Relaxed structures: amorphous Si76Mg24 oxynitride with 38% N

A learned potential made each cell by melting and quenching, and DFT then relaxed it at 0 K.

A cell of the glass, with its volume free (Mg9N22O36Si30), relaxed in r2SCAN+rVV10:
97
Lattice="10.6016 0 0 0 10.6016 0 0 0 10.6016" pbc="T T T"
Si 0.192 7.745 0.138
O 1.228 0.785 0.29
O 4.09 3.602 0.318
Si 1.515 5.144 0.324
O 1.459 8.755 0.417
Si 5.718 9.359 0.441
N 9.392 8.597 0.576
Si 0.932 2.353 0.683
O 0.42 6.295 0.817
N 6.552 7.927 0.859
Si 8.618 1.718 0.961
Si 1.468 10.16 1.295
O 10.07 2.2 1.392
O 7.222 5.342 1.601
O 7.558 2.689 1.674
O 8.366 0.315 1.788
O 2.095 2.59 1.796
Si 3.318 3.634 1.758
N 2.572 5.194 1.808
N 3.636 7.892 2.022
Si 9.307 9.538 2.009
O 5.371 10.037 2.009
O 2.74 10.414 2.272
O 0.222 10.007 2.353
Si 7.695 4.103 2.462
Mg 6.474 6.88 2.509
Si 3.96 9.404 2.644
Si 3.266 6.458 2.768
O 9.238 4.399 2.923
O 4.264 3.274 3.037
N 8.424 8.93 3.269
N 4.845 5.918 3.398
Mg 7.371 0.078 3.626
O 6.711 3.872 3.767
Si 5.161 4.292 3.935
Si 9.862 5.105 4.23
O 7.486 6.73 4.335
N 10.204 6.839 4.304
Si 8.831 7.821 4.395
O 4.087 9.684 4.352
N 2.707 6.791 4.481
O 1.569 2.212 4.611
N 0.852 4.791 4.709
Si 4.281 6.33 5.033
Mg 2.929 0.927 5.1
Si 1.141 6.44 5.142
O 8.866 0.367 5.18
O 8.815 4.628 5.363
Mg 10.566 1.206 5.518
N 4.619 4.7 5.538
Si 1.223 3.42 5.601
N 6.369 10.432 5.638
N 5.325 7.577 5.74
Si 5.019 9.286 5.709
Si 6.988 7.14 5.876
N 8.255 8.342 6.034
N 4.401 1.995 6.144
O 1.51 0.249 6.232
Si 8.003 10.074 6.216
O 10.582 2.946 6.517
Si 4.045 3.55 6.711
O 2.385 3.855 6.758
N 0.972 6.694 6.808
Si 5.36 0.862 6.923
Si 8.289 4.604 6.859
O 7.387 6.014 6.963
O 7.263 3.397 7.095
N 4.509 9.948 7.187
Si 1.13 0.168 7.812
O 0.444 9.266 7.803
O 8.244 10.458 7.765
Mg 9.268 6.91 7.921
Si 1.264 7.891 7.923
O 9.459 4.841 7.978
Mg 1.269 5.016 8.102
N 6.183 1.445 8.342
N 4.67 3.873 8.27
O 2.812 8.167 8.329
O 0.069 1.172 8.365
Si 6.284 3.21 8.456
Mg 10.019 2.907 8.615
Si 3.635 9.603 8.646
O 2.507 0.159 8.678
Si 7.468 0.53 9.037
O 0.284 7.275 9.157
O 8.04 7.204 9.348
O 7.045 3.932 9.629
N 2.55 5.593 9.629
Si 4.072 4.74 9.682
O 8.456 1.565 9.93
O 5.03 5.983 10.045
N 4.355 9.311 10.097
N 7.077 9.9 10.086
N 0.804 3.688 10.243
Mg 6.909 5.757 10.307
Mg 3.685 7.391 10.448
Si 7.828 8.362 10.45

A cell of the glass, with its volume free (Mg10N22O37Si30), relaxed in r2SCAN+rVV10:
99
Lattice="10.5477 0 0 0 10.5477 0 0 0 10.5477" pbc="T T T"
Si 9.595 0.509 0.053
Si 1.442 6.941 0.252
O 6.35 8.773 0.314
N 8.652 1.816 0.358
O 7.306 3.967 0.805
Si 0.446 4.164 0.779
O 1.207 2.696 0.896
O 3.79 3.234 0.908
O 1.371 5.463 0.951
N 1.907 8.201 1.16
O 0.008 10.329 1.173
O 8.403 8.013 1.413
N 3.044 0.196 1.49
Si 8.445 3.026 1.474
Si 3.266 9.06 1.535
N 9.743 4.106 1.948
O 5.658 6.233 2.197
Mg 6.281 8.036 2.17
Si 3.601 3.617 2.522
Mg 6.542 4.522 2.518
O 3.312 5.246 2.689
Si 0.072 10.438 2.774
O 7.686 2.571 2.907
Si 2.849 0.909 2.981
Si 8.956 7.916 2.959
N 4.183 8.322 2.969
O 9.849 1.303 3.066
O 5.107 3.315 3.14
O 9.924 6.638 3.076
Si 4.351 6.436 3.161
Mg 5.844 1.493 3.274
N 2.566 2.567 3.384
Si 9.578 5.078 3.379
O 9.8 9.207 3.385
N 1.472 0.059 3.678
N 7.503 7.989 3.828
O 8.028 5.063 3.876
N 7.342 0.309 3.958
N 4.211 0.472 4.02
Si 8.488 1.539 3.99
O 0.235 4.592 4.446
Si 4.221 9.381 4.467
Mg 0.629 2.424 4.606
N 4.81 6.208 4.746
Si 7.307 9.407 4.743
Mg 6.876 6.314 4.93
Mg 3.58 2.172 5.33
N 9.197 2.174 5.342
Si 1.59 10.321 5.34
O 5.67 9.084 5.4
O 2.885 9.174 5.478
O 2.678 4.596 5.578
Si 1.115 5.142 5.777
O 0.331 9.439 5.9
Si 4.058 5.429 5.985
N 1.758 1.256 6.14
O 1.052 6.659 6.143
N 7.996 9.198 6.309
O 5.001 4.172 6.593
Si 8.628 1.796 6.865
O 0.582 4.09 6.924
N 6.698 6.834 6.898
Si 9.568 9.547 6.904
O 4.114 1.249 7.014
O 7.073 1.594 7.047
Si 6.525 8.502 6.996
Mg 1.873 8.135 7.092
O 3.645 6.471 7.225
O 9.478 0.498 7.475
Si 2.641 0.952 7.614
Mg 5.677 0.8 7.98
O 8.932 3.006 7.988
N 9.221 5.693 8.009
O 10.157 8.415 7.965
Si 10.034 4.21 8.113
Si 5.328 3.928 8.193
Si 7.505 6.109 8.157
N 5.745 9.302 8.242
O 2.316 9.974 8.166
O 6.761 4.69 8.552
Si 3.678 6.151 8.85
Si 9.627 7.136 8.834
N 3.936 4.52 9.04
N 2.595 1.977 9.147
N 5.414 2.501 9.162
O 2.275 6.798 9.338
N 7.982 7.348 9.3
O 4.945 6.963 9.476
O 0.328 0.913 9.621
Mg 7.424 2.947 9.607
N 0.238 3.854 9.6
Si 5.205 8.567 9.638
Si 1.084 2.355 9.839
Si 3.901 2.979 9.861
O 8.707 9.822 10.007
O 10.483 7.097 10.175
Mg 2.12 10.238 10.167
Si 7.931 8.503 10.491
O 3.956 9.128 10.47

A cell of the glass, with its volume free (Mg10N24O38Si32), relaxed in r2SCAN+rVV10:
104
Lattice="10.8026 0 0 0 10.8026 0 0 0 10.8026" pbc="T T T"
Mg 5.64 8.992 0.044
O 4.585 3.026 0.139
Si 6.18 3.284 0.123
Mg 1.132 1.88 0.225
Si 1.733 8.012 0.228
O 9.297 3.32 0.517
N 2.949 0.963 0.599
N 1.354 9.495 1.104
Si 9.178 4.877 1.194
N 9.005 9.497 1.245
O 1.967 6.815 1.289
O 6.877 2.848 1.494
O 4.029 9.395 1.487
Si 2.769 10.498 1.643
Mg 6.37 6.268 1.679
O 6.436 9.038 1.878
O 1.292 2.585 1.992
N 10.723 5.007 1.981
Si 10.611 9.376 1.953
Mg 3.426 2.587 2.229
Si 0.759 6.489 2.338
N 8.025 5.177 2.38
O 10.562 7.788 2.383
Si 7.819 9.684 2.536
O 5.074 1.512 2.715
Si 4.987 8.719 2.666
N 7.799 0.6 2.807
Si 6.614 1.857 2.757
Si 0.278 3.487 2.833
N 3.04 4.59 2.85
N 4.775 7.11 2.817
O 9.733 2.56 3.142
N 10.553 10.598 3.135
O 2.809 0.277 3.19
O 5.617 4.833 3.218
Si 4.234 5.65 3.42
Si 9.319 0.998 3.538
Si 7.154 4.558 3.691
N 1.439 6.537 3.903
O 8.088 8.937 3.897
O 5.138 9.688 3.884
N 6.967 2.878 4.144
Si 2.07 4.953 4.171
N 0.692 3.974 4.456
Si 2.973 0.892 4.782
Si 0.271 10.647 4.818
Mg 9.643 5.048 4.991
O 7.582 5.49 5.011
N 3.909 2.395 5.069
Si 0.649 7.395 5.129
N 9.584 0.769 5.24
N 3.553 5.392 5.228
O 9.929 6.904 5.221
Mg 8.128 7.645 5.244
N 1.428 0.939 5.312
Si 5.727 2.383 5.273
N 0.802 9.102 5.367
Si 5.283 10.154 5.397
O 6.188 0.769 5.477
Mg 0.178 2.358 5.642
O 3.786 10.612 5.716
Si 3.989 3.809 6.152
O 6.083 9.031 6.172
Mg 7.98 10.77 6.193
N 5.633 3.57 6.507
N 1.591 7.104 6.592
O 9.213 4.316 6.765
Si 2.96 6.113 6.787
Mg 7.201 4.808 6.913
O 8.552 8.863 6.86
Si 1.449 8.823 6.95
O 0.676 3.047 7.362
N 2.918 4.48 7.383
O 3.974 6.96 7.742
O 2.784 9.303 7.719
Mg 6.785 8.92 7.943
O 7.076 0.202 7.968
Si 10.178 3.865 7.956
O 0.24 9.301 7.956
Si 9.601 8.591 8.062
O 9.754 7 8.235
Si 1.781 3.775 8.437
O 7.135 6.146 8.35
Si 3.749 8.337 8.599
O 9.401 2.732 8.766
N 0.407 4.857 8.939
O 5.164 8.957 8.983
Si 6.391 0.861 9.242
O 4.775 1.034 9.281
O 8.796 9.211 9.344
N 2.297 2.639 9.512
Si 10.374 6.244 9.547
N 7.053 2.343 9.795
Si 7.336 6.098 9.934
O 2.999 8.076 10.026
Si 3.64 1.858 10.175
Si 8.73 2.352 10.158
O 0.438 7.455 10.208
O 9.343 0.849 10.455
N 8.991 5.815 10.51
O 6.92 10.557 10.476
Si 8.561 10.207 10.604
O 6.46 4.868 10.705
O 6.657 7.306 10.773

A cell of the glass, with its volume free (Mg9N22O36Si30), relaxed in r2SCAN+rVV10:
97
Lattice="10.3412 0 0 0 10.3412 0 0 0 10.3412" pbc="T T T"
N 3.771 5.626 0.228
O 7.333 7.198 0.175
Si 2.875 7.122 0.272
O 0.055 2.46 0.517
Si 2.361 10.024 0.74
O 0.831 9.525 0.761
N 8.759 0.18 0.857
Si 8.865 1.843 0.937
O 10.154 7.003 1.064
Mg 6.205 2.075 1.214
N 3.383 2.985 1.273
N 8.437 5.02 1.312
N 5.44 8.766 1.383
Si 4.176 4.434 1.549
N 5.797 4.022 1.592
Si 6.802 7.782 1.595
Mg 1.508 2.97 2.024
Si 9.883 5.682 1.981
N 2.824 7.344 1.999
N 1.011 4.965 2.329
Si 6.959 4.96 2.258
N 3.077 10.027 2.299
N 8.022 2.122 2.421
O 6.391 6.48 2.473
O 8.112 8.386 2.538
Si 4.039 8.573 2.468
Mg 8.544 0.022 2.87
Si 2.208 6.034 2.963
O 3.596 5.042 3.063
N 1.164 1.519 3.468
O 9.294 6.187 3.475
Si 2.318 0.307 3.713
O 7.326 4.503 3.804
Si 7.966 2.987 3.881
Si 8.625 7.607 3.924
O 4.726 8.267 3.919
O 9.565 3.328 4.308
O 6.874 9.853 4.51
O 3.565 0.9 4.574
N 1.787 6.465 4.558
O 1.821 9.318 4.597
Si 0.057 1.884 4.666
O 9.874 8.211 4.743
N 9.242 0.659 4.84
O 7.265 7.472 4.764
Mg 10.323 5.197 4.963
N 7.017 2.224 5.099
Mg 3.658 4.8 5.105
Si 1.152 7.94 5.131
Si 5.844 8.588 5.105
Si 7.655 0.64 5.421
Mg 6.81 5.771 5.705
O 2.574 3.469 5.823
O 5.432 4.331 5.878
Si 3.888 0.512 6.096
O 5.01 9.659 6.101
O 0.429 2.264 6.27
Si 5.929 2.85 6.269
O 8.609 5.443 6.323
O 5.634 7.358 6.308
O 4.842 1.714 6.688
O 1.139 7.747 6.797
O 7.704 0.325 7.005
Si 1.473 3.461 6.954
N 0.749 5.09 7.037
O 2.696 0.247 7.089
Mg 9.682 0.7 7.059
Si 9.489 5.084 7.631
O 3.361 7.568 7.591
O 6.661 2.726 7.746
Si 1.968 6.441 7.684
Si 5.005 7.552 7.836
O 3.006 5.137 7.883
Mg 6.049 0.444 8.087
O 9.088 3.539 8.112
Mg 2.248 9.144 8.202
O 5.275 6.031 8.418
O 1.501 2.951 8.508
N 5.588 8.861 8.724
Si 7.658 3.321 8.827
N 0.04 0.572 8.874
Si 4.174 4.961 9.02
N 9.315 5.968 9.079
O 4.354 3.332 9.165
O 7.065 4.716 9.35
O 9.572 8.511 9.348
N 1.587 6.961 9.361
Si 0.966 1.803 9.506
Si 10.305 7.144 9.786
N 2.388 1.118 10.14
O 7.774 2.362 10.117
Si 8.004 5.762 10.139
Si 9.868 9.895 10.132
N 5.097 0.883 10.164
Si 3.819 2.103 10.231
N 3.275 8.849 10.171
Si 4.949 9.46 10.157

A cell of the glass, with its volume free (Mg10N22O37Si30), relaxed in r2SCAN+rVV10:
99
Lattice="10.6399 0 0 0 10.6399 0 0 0 10.6399" pbc="T T T"
O 6.363 2.446 0.203
Mg 8.363 2.181 0.283
O 5.76 6.269 0.555
Si 5.676 7.893 0.59
Si 0.217 3.165 0.725
Mg 2.997 8.856 0.687
N 3.438 0.234 0.879
O 10.593 5.945 1.231
Si 9.191 6.767 1.187
N 4.464 4.079 1.288
Mg 2.791 2.665 1.363
O 9.904 8.335 1.368
O 9.945 2.041 1.632
Si 5.854 3.141 1.74
O 1.034 3.903 2.006
O 5.293 8.362 2.049
N 7.287 3.726 2.292
N 1.863 9.115 2.334
Si 2.667 0.068 2.393
N 8.095 6.534 2.415
Si 0.816 5.441 2.51
N 1.645 1.352 2.575
Si 0.128 9.018 2.575
O 5.212 1.963 2.694
N 2.241 6.28 2.743
O 10.029 10.395 2.841
Si 0.048 1.259 2.927
Mg 4.081 5.493 2.928
Si 7.331 5.172 3.077
Si 2.006 7.748 3.512
Mg 6.674 7.818 3.484
N 3.732 10.633 3.746
O 10.447 5.523 3.778
N 5.929 5.834 3.839
O 0.363 8.028 3.871
Si 4.456 1.489 4.062
O 3.359 2.673 4.369
O 10.191 1.629 4.463
O 8.254 4.906 4.767
Si 9.407 6.187 4.842
N 3.064 8.076 4.755
N 5.881 9.126 4.83
Si 4.186 9.369 4.8
O 7.978 0.208 5.002
O 3.826 5.028 5.047
O 8.562 7.558 5.032
Si 5.428 5.24 5.328
N 5.41 1.248 5.483
Si 9.15 1.189 5.617
Si 3.011 3.681 5.622
Si 6.444 10.515 5.611
O 1.475 4.155 5.75
N 6.164 3.775 5.866
O 8.596 2.566 6.232
Si 7.838 3.997 6.181
O 10.094 5.872 6.278
Mg 8.603 8.998 6.331
O 3.897 9.466 6.436
O 1.848 6.675 6.497
Si 2.684 8.135 6.511
Si 5.213 2.543 6.605
Si 0.939 5.39 6.707
O 5.682 6.159 6.678
O 9.609 0.18 6.879
N 3.695 3.118 7.046
Mg 5.462 8.325 7.152
O 1.508 9.122 7.15
N 6.722 10.046 7.227
N 7.979 4.8 7.648
O 3.711 7.536 7.781
Si 6.52 5.522 8.03
O 6.069 2.057 8.071
O 0.798 4.808 8.211
O 8.772 8.834 8.414
O 6.72 7.113 8.534
Si 6.688 0.406 8.58
Si 9.406 10.518 8.58
Si 1.629 9.666 8.7
O 2.881 0.077 8.836
Mg 2.415 3.824 8.955
Mg 9.581 4.986 9.001
N 5.667 4.542 9.22
N 8.169 0.769 9.301
Si 3.216 7.215 9.313
N 0.184 10.224 9.345
Si 7.898 7.823 9.428
Si 5.551 2.89 9.469
O 5.419 0.124 9.564
O 4.036 2.296 9.729
N 1.908 8.231 9.683
N 3.258 5.643 9.864
Si 3.894 0.612 9.979
N 9.02 6.789 10.103
Mg 10.6 8.256 10.095
O 4.41 8.13 10.187
O 9.621 3.659 10.448
O 1.512 2.828 10.469
Si 4.691 5.182 10.595
O 7.025 8.581 10.583

A cell of the glass, with its volume free (Mg10N24O38Si32), relaxed in r2SCAN+rVV10:
104
Lattice="10.6923 0 0 0 10.6923 0 0 0 10.6923" pbc="T T T"
O 3.766 6.921 0.13
N 8.287 7.174 0.19
Si 10.351 10.289 0.285
Si 0.753 7.659 0.351
Si 8.238 5.457 0.51
O 0.947 0.68 0.585
N 6.584 5.036 0.601
Mg 2.814 10.648 0.707
N 9.311 0.842 0.868
O 0.192 3.401 0.894
O 4.595 9.947 0.871
Si 7.648 0.609 1.196
N 1.298 6.167 1.174
N 10.453 8.806 1.174
N 7.213 9.65 1.238
Si 10.643 1.848 1.294
Si 3.029 6.509 1.533
Si 7.65 8.025 1.473
O 2.984 3.066 1.647
Si 0.177 4.86 1.728
N 5.985 7.57 1.794
N 9.17 5.13 1.928
Si 5.794 5.863 1.922
Si 5.615 9.233 1.864
O 4.189 5.52 2.094
N 7.127 1.287 2.626
O 3.022 7.767 2.606
N 8.536 7.562 2.918
Si 9.93 8.542 2.873
O 1.758 10.074 2.877
N 0.132 1.754 3.002
O 4.515 1.514 3.087
Si 3.649 2.882 3.174
O 0.731 4.486 3.224
N 6.686 5.427 3.35
Si 8.394 5.865 3.374
O 5.439 9.811 3.426
O 0.532 7.74 3.52
N 9.758 10.041 3.514
Si 1.964 8.543 3.591
Si 0.512 0.16 3.688
Si 5.868 0.815 3.684
Mg 8.725 1.012 3.763
Si 0.85 3.011 3.91
N 2.39 2.638 4.32
N 4.333 4.025 4.281
Si 5.566 5.147 4.699
O 9.123 5.301 4.713
Mg 4.576 8.462 4.805
N 2.531 8.813 5.105
O 4.844 6.543 5.184
N 0.83 0.391 5.346
N 6.24 1.014 5.314
O 0.039 3.118 5.335
Si 3.119 3.691 5.523
Mg 8.234 3.633 5.583
N 8.912 1.519 5.744
Mg 0.195 5.101 5.788
N 6.356 4.379 5.987
O 2.175 4.905 6.082
Si 10.58 1.591 6.198
Si 1.69 9.825 6.151
Si 7.572 0.579 6.277
O 7.804 9.666 6.465
O 4.795 8.888 6.668
O 6.991 7.036 6.772
Mg 5.416 2.202 6.906
O 3.576 2.864 6.859
O 0.67 8.983 7.142
Si 6.849 5.417 7.24
Mg 4.65 6.945 7.208
O 2.71 10.553 7.231
O 8.328 4.589 7.403
Si 7.478 8.449 7.538
O 0.536 1.746 7.62
O 7.295 1.295 7.749
Si 4.195 9.981 7.659
O 0.094 4.648 7.751
O 4.944 0.602 8.146
N 8.994 7.886 8.101
Mg 1.989 5.044 8.194
Mg 2.385 1.862 8.262
O 2.919 6.874 8.362
Si 10.472 8.666 8.423
Si 9.469 4.171 8.529
N 5.756 5.646 8.51
O 6.629 8.972 8.762
Si 7.552 2.056 9.138
O 9.056 2.678 9.118
O 6.476 3.24 9.124
O 3.973 9.157 9.105
O 10.311 10.002 9.384
O 2.126 3.6 9.534
Si 9.208 6.911 9.488
N 0.191 7.341 9.495
Si 3.187 7.839 9.62
Si 5.772 4.584 9.799
N 9.124 5.209 9.785
Mg 5.693 10.276 9.81
O 3.283 1.464 10.212
O 7.048 1.082 10.376
O 4.427 3.998 10.431
Si 3.168 3.024 10.646
O 2.052 8.635 10.6
